Relaxed structures from a DFT study of Ru(CH2C(CH)CH2)(CO)3 adsorbed on Al-terminated RuAl(100)

They can include metastable forms and reference structures, such as a clean host or a free molecule. Learned potentials proposed many of the starting structures, and made any amorphous part.

A slab (Al72C7H5O3Ru55), relaxed in rev-vdW-DF2 with the first 72 atoms held:
142
Lattice="12.6974 0 0 0 12.6974 0 0 0 25" pbc="T T F"
Al 0 0 6
Al 4.233 0 6
Al 8.465 0 6
Al 2.116 2.116 6
Al 6.349 2.116 6
Al 10.581 2.116 6
Al 0 4.233 6
Al 4.233 4.233 6
Al 8.465 4.233 6
Al 2.116 6.349 6
Al 6.349 6.349 6
Al 10.581 6.349 6
Al 0 8.465 6
Al 4.233 8.465 6
Al 8.465 8.465 6
Al 2.116 10.581 6
Al 6.349 10.581 6
Al 10.581 10.581 6
Ru 2.116 0 7.496
Ru 6.349 0 7.496
Ru 10.581 0 7.496
Ru 0 2.116 7.496
Ru 4.233 2.116 7.496
Ru 8.465 2.116 7.496
Ru 2.116 4.233 7.496
Ru 6.349 4.233 7.496
Ru 10.581 4.233 7.496
Ru 0 6.349 7.496
Ru 4.233 6.349 7.496
Ru 8.465 6.349 7.496
Ru 2.116 8.465 7.496
Ru 6.349 8.465 7.496
Ru 10.581 8.465 7.496
Ru 0 10.581 7.496
Ru 4.233 10.581 7.496
Ru 8.465 10.581 7.496
Al 0 0 8.993
Al 4.233 0 8.993
Al 8.465 0 8.993
Al 2.116 2.116 8.993
Al 6.349 2.116 8.993
Al 10.581 2.116 8.993
Al 0 4.233 8.993
Al 4.233 4.233 8.993
Al 8.465 4.233 8.993
Al 2.116 6.349 8.993
Al 6.349 6.349 8.993
Al 10.581 6.349 8.993
Al 0 8.465 8.993
Al 4.233 8.465 8.993
Al 8.465 8.465 8.993
Al 2.116 10.581 8.993
Al 6.349 10.581 8.993
Al 10.581 10.581 8.993
Ru 2.116 0 10.489
Ru 6.349 0 10.489
Ru 10.581 0 10.489
Ru 0 2.116 10.489
Ru 4.233 2.116 10.489
Ru 8.465 2.116 10.489
Ru 2.116 4.233 10.489
Ru 6.349 4.233 10.489
Ru 10.581 4.233 10.489
Ru 0 6.349 10.489
Ru 4.233 6.349 10.489
Ru 8.465 6.349 10.489
Ru 2.116 8.465 10.489
Ru 6.349 8.465 10.489
Ru 10.581 8.465 10.489
Ru 0 10.581 10.489
Ru 4.233 10.581 10.489
Ru 8.465 10.581 10.489
Al 6.343 2.117 11.948
Al 2.145 2.123 11.96
Al 10.573 2.115 11.96
Al 4.221 4.235 11.959
Al 8.468 4.244 11.953
Al 12.694 4.259 11.97
Al 2.105 6.34 11.97
Al 6.349 6.35 11.953
Al 10.591 6.356 11.973
Al 4.231 8.464 11.952
Al 8.47 8.462 11.957
Al 12.693 8.455 11.979
Al 2.113 10.58 11.96
Al 6.351 10.582 11.953
Al 10.59 10.582 11.972
Al 4.231 12.695 11.955
Al 8.47 12.693 11.96
Al 12.69 12.677 11.963
Ru 0.028 2.121 13.412
Ru 2.096 0.029 13.519
Ru 6.363 0 13.53
Ru 10.591 0.008 13.527
Ru 4.235 2.116 13.509
Ru 8.451 2.123 13.477
Ru 6.349 4.238 13.529
Ru 10.594 4.214 13.535
Ru 4.23 6.35 13.523
Ru 8.465 6.356 13.528
Ru 2.116 8.459 13.534
Ru 6.348 8.465 13.531
Ru 0.002 10.607 13.545
Ru 4.234 10.577 13.523
Ru 8.475 10.581 13.506
Ru 2.079 4.196 13.56
Ru 12.695 6.304 13.589
Ru 10.581 8.486 13.56
Al 4.227 0.004 14.746
Al 8.482 0.011 14.814
Al 6.347 2.114 14.765
Al 10.571 2.095 14.813
Al 4.212 4.224 14.755
Al 8.481 4.22 14.762
Al 2.117 6.319 14.785
Al 6.349 6.349 14.777
Al 10.575 6.338 14.787
Al 0.002 8.469 14.779
Al 4.229 8.466 14.779
Al 8.466 8.485 14.786
Al 2.107 10.608 14.764
Al 6.367 10.587 14.766
Al 12.695 0.093 14.915
Al 10.594 10.634 14.867
Al 2.166 2.101 14.969
Al 12.67 4.093 15
Ru 10.394 0.122 16.743
C 12.55 0.703 16.881
C 12.571 3.307 16.974
C 0.488 1.987 17.067
C 1.939 1.991 17.065
C 8.597 12.352 17.208
H 11.518 3.362 17.261
H 2.415 1.053 17.379
H 0.448 12.625 17.39
H 2.411 2.871 17.522
H 0.449 4.057 17.541
C 11.019 11.173 17.533
O 7.632 12.088 17.811
C 10.182 1.542 17.981
O 11.446 10.305 18.176
O 9.981 2.303 18.832

A slab (Al72C7H5O3Ru55), relaxed in rev-vdW-DF2 with the first 72 atoms held:
142
Lattice="12.6974 0 0 0 12.6974 0 0 0 25" pbc="T T F"
Al 0 0 6
Al 4.233 0 6
Al 8.465 0 6
Al 2.116 2.116 6
Al 6.349 2.116 6
Al 10.581 2.116 6
Al 0 4.233 6
Al 4.233 4.233 6
Al 8.465 4.233 6
Al 2.116 6.349 6
Al 6.349 6.349 6
Al 10.581 6.349 6
Al 0 8.465 6
Al 4.233 8.465 6
Al 8.465 8.465 6
Al 2.116 10.581 6
Al 6.349 10.581 6
Al 10.581 10.581 6
Ru 2.116 0 7.496
Ru 6.349 0 7.496
Ru 10.581 0 7.496
Ru 0 2.116 7.496
Ru 4.233 2.116 7.496
Ru 8.465 2.116 7.496
Ru 2.116 4.233 7.496
Ru 6.349 4.233 7.496
Ru 10.581 4.233 7.496
Ru 0 6.349 7.496
Ru 4.233 6.349 7.496
Ru 8.465 6.349 7.496
Ru 2.116 8.465 7.496
Ru 6.349 8.465 7.496
Ru 10.581 8.465 7.496
Ru 0 10.581 7.496
Ru 4.233 10.581 7.496
Ru 8.465 10.581 7.496
Al 0 0 8.993
Al 4.233 0 8.993
Al 8.465 0 8.993
Al 2.116 2.116 8.993
Al 6.349 2.116 8.993
Al 10.581 2.116 8.993
Al 0 4.233 8.993
Al 4.233 4.233 8.993
Al 8.465 4.233 8.993
Al 2.116 6.349 8.993
Al 6.349 6.349 8.993
Al 10.581 6.349 8.993
Al 0 8.465 8.993
Al 4.233 8.465 8.993
Al 8.465 8.465 8.993
Al 2.116 10.581 8.993
Al 6.349 10.581 8.993
Al 10.581 10.581 8.993
Ru 2.116 0 10.489
Ru 6.349 0 10.489
Ru 10.581 0 10.489
Ru 0 2.116 10.489
Ru 4.233 2.116 10.489
Ru 8.465 2.116 10.489
Ru 2.116 4.233 10.489
Ru 6.349 4.233 10.489
Ru 10.581 4.233 10.489
Ru 0 6.349 10.489
Ru 4.233 6.349 10.489
Ru 8.465 6.349 10.489
Ru 2.116 8.465 10.489
Ru 6.349 8.465 10.489
Ru 10.581 8.465 10.489
Ru 0 10.581 10.489
Ru 4.233 10.581 10.489
Ru 8.465 10.581 10.489
Al 4.254 8.46 11.946
Al 0.005 0.01 11.963
Al 4.22 0.008 11.961
Al 8.469 0.006 11.955
Al 2.116 2.114 11.982
Al 6.348 2.117 11.954
Al 10.58 2.114 11.964
Al 0.008 4.227 11.965
Al 4.221 4.233 11.966
Al 8.466 4.227 11.954
Al 2.124 6.325 11.967
Al 6.337 6.348 11.96
Al 10.586 6.346 11.966
Al 8.466 8.464 11.957
Al 12.673 8.47 11.952
Al 2.126 10.604 11.964
Al 6.344 10.581 11.952
Al 10.587 10.581 11.97
Ru 2.11 8.469 13.411
Ru 6.347 0.004 13.519
Ru -0.001 2.113 13.529
Ru 4.231 2.117 13.534
Ru 8.463 2.118 13.54
Ru 6.343 4.229 13.523
Ru 10.58 4.246 13.542
Ru 8.468 6.343 13.502
Ru 0.027 6.362 13.496
Ru 6.371 8.464 13.527
Ru 10.571 8.461 13.513
Ru 0.039 10.591 13.497
Ru 4.223 10.587 13.509
Ru 8.456 10.583 13.501
Ru 2.114 4.274 13.594
Ru 4.197 6.346 13.552
Ru 2.117 12.646 13.604
Ru 10.58 12.68 13.552
Al 4.22 8.472 14.713
Al 2.111 2.115 14.774
Al 6.347 2.117 14.781
Al 10.584 2.118 14.778
Al 4.232 4.239 14.799
Al 8.463 4.252 14.778
Al 12.689 4.258 14.78
Al 6.344 6.352 14.758
Al 10.617 6.373 14.842
Al 8.486 8.461 14.828
Al 12.685 8.482 14.8
Al 10.579 10.539 14.821
Al 6.341 10.575 14.764
Al 4.242 12.684 14.79
Al 8.459 12.681 14.777
Al 12.691 12.675 14.794
Al 2.068 6.485 15.03
Al 2.162 10.433 15.039
Ru 10.473 8.388 16.73
C 12.619 8.948 16.801
H 12.61 10.044 16.85
C 1.729 7.134 17.029
C 1.245 8.518 17.048
C 2.229 9.636 17.014
C 8.678 8.027 17.267
H 3.252 9.32 17.283
H 0.997 6.413 17.416
C 11.007 6.765 17.587
H 2.682 7.026 17.567
C 10.353 10.058 17.677
H 1.93 10.453 17.691
O 7.707 7.776 17.861
O 11.333 5.835 18.203
O 10.296 11.005 18.345

A slab (Al72C7H5O3Ru55), relaxed in rev-vdW-DF2 with the first 72 atoms held:
142
Lattice="12.6974 0 0 0 12.6974 0 0 0 25" pbc="T T F"
Al 0 0 6
Al 4.233 0 6
Al 8.465 0 6
Al 2.116 2.116 6
Al 6.349 2.116 6
Al 10.581 2.116 6
Al 0 4.233 6
Al 4.233 4.233 6
Al 8.465 4.233 6
Al 2.116 6.349 6
Al 6.349 6.349 6
Al 10.581 6.349 6
Al 0 8.465 6
Al 4.233 8.465 6
Al 8.465 8.465 6
Al 2.116 10.581 6
Al 6.349 10.581 6
Al 10.581 10.581 6
Ru 2.116 0 7.496
Ru 6.349 0 7.496
Ru 10.581 0 7.496
Ru 0 2.116 7.496
Ru 4.233 2.116 7.496
Ru 8.465 2.116 7.496
Ru 2.116 4.233 7.496
Ru 6.349 4.233 7.496
Ru 10.581 4.233 7.496
Ru 0 6.349 7.496
Ru 4.233 6.349 7.496
Ru 8.465 6.349 7.496
Ru 2.116 8.465 7.496
Ru 6.349 8.465 7.496
Ru 10.581 8.465 7.496
Ru 0 10.581 7.496
Ru 4.233 10.581 7.496
Ru 8.465 10.581 7.496
Al 0 0 8.993
Al 4.233 0 8.993
Al 8.465 0 8.993
Al 2.116 2.116 8.993
Al 6.349 2.116 8.993
Al 10.581 2.116 8.993
Al 0 4.233 8.993
Al 4.233 4.233 8.993
Al 8.465 4.233 8.993
Al 2.116 6.349 8.993
Al 6.349 6.349 8.993
Al 10.581 6.349 8.993
Al 0 8.465 8.993
Al 4.233 8.465 8.993
Al 8.465 8.465 8.993
Al 2.116 10.581 8.993
Al 6.349 10.581 8.993
Al 10.581 10.581 8.993
Ru 2.116 0 10.489
Ru 6.349 0 10.489
Ru 10.581 0 10.489
Ru 0 2.116 10.489
Ru 4.233 2.116 10.489
Ru 8.465 2.116 10.489
Ru 2.116 4.233 10.489
Ru 6.349 4.233 10.489
Ru 10.581 4.233 10.489
Ru 0 6.349 10.489
Ru 4.233 6.349 10.489
Ru 8.465 6.349 10.489
Ru 2.116 8.465 10.489
Ru 6.349 8.465 10.489
Ru 10.581 8.465 10.489
Ru 0 10.581 10.489
Ru 4.233 10.581 10.489
Ru 8.465 10.581 10.489
Al 4.255 8.46 11.946
Al 0.006 0.011 11.963
Al 4.22 0.008 11.961
Al 8.469 0.006 11.955
Al 2.117 2.114 11.982
Al 6.348 2.117 11.954
Al 10.58 2.115 11.964
Al 0.007 4.227 11.965
Al 4.221 4.233 11.966
Al 8.466 4.227 11.955
Al 2.124 6.324 11.967
Al 6.337 6.348 11.96
Al 10.585 6.347 11.967
Al 8.466 8.464 11.958
Al 12.673 8.47 11.952
Al 2.127 10.604 11.963
Al 6.345 10.581 11.951
Al 10.588 10.581 11.969
Ru 2.111 8.469 13.41
Ru 6.347 0.004 13.519
Ru -0.001 2.114 13.529
Ru 4.232 2.117 13.534
Ru 8.463 2.118 13.54
Ru 6.343 4.229 13.523
Ru 10.58 4.247 13.543
Ru 8.468 6.344 13.504
Ru 0.027 6.362 13.497
Ru 6.372 8.464 13.527
Ru 10.572 8.462 13.514
Ru 0.04 10.592 13.496
Ru 4.223 10.587 13.508
Ru 8.457 10.584 13.501
Ru 2.114 4.274 13.594
Ru 4.197 6.347 13.552
Ru 2.118 12.646 13.604
Ru 10.58 12.681 13.55
Al 4.221 8.472 14.713
Al 2.112 2.115 14.774
Al 6.348 2.117 14.781
Al 10.584 2.118 14.778
Al 4.233 4.239 14.799
Al 8.463 4.252 14.778
Al 12.69 4.258 14.781
Al 6.344 6.352 14.759
Al 10.617 6.376 14.843
Al 8.487 8.462 14.829
Al 12.686 8.482 14.799
Al 10.58 10.542 14.821
Al 6.342 10.576 14.764
Al 4.243 12.684 14.79
Al 8.46 12.682 14.776
Al 12.691 12.675 14.794
Al 2.068 6.484 15.03
Al 2.164 10.432 15.038
Ru 10.477 8.405 16.729
C 12.627 8.951 16.798
H 12.624 10.047 16.842
C 1.731 7.131 17.029
C 1.251 8.516 17.048
C 2.238 9.631 17.012
C 8.678 8.077 17.274
H 3.261 9.312 17.279
H 0.995 6.412 17.415
C 10.999 6.78 17.591
H 2.684 7.019 17.568
C 10.38 10.08 17.668
H 1.943 10.448 17.692
O 7.703 7.859 17.876
O 11.32 5.851 18.211
O 10.344 11.033 18.329
